Relaxed surfaces of BeSe (F-43m)

Miller indices refer to the conventional cell with roughly a = 5.1 Å. A slab's termination, or an adsorbate's site, needn't be the most stable one. Unless it was free, the lattice is the bulk crystal's, which may come from another functional.

A (110) slab (9 Be and 9 Se atoms), relaxed in r2SCAN+rVV10:
18
Lattice="3.6403 0 0 0 5.1482 0 0 0 28.4613" pbc="T T F"
Se 1.82 1.311 6.825
Be 0 0.301 7.364
Be 1.82 2.516 8.701
Se 0 3.808 8.772
Se 1.82 1.251 10.577
Be 0 5.105 10.607
Be 1.82 2.529 12.405
Se 0 3.816 12.415
Se 1.82 1.244 14.231
Be 0 5.106 14.231
Se 0 3.816 16.046
Be 1.82 2.529 16.056
Se 1.82 1.251 17.884
Be 0 5.105 17.854
Se 0 3.808 19.689
Be 1.82 2.516 19.761
Be 0 0.301 21.097
Se 1.82 1.311 21.637
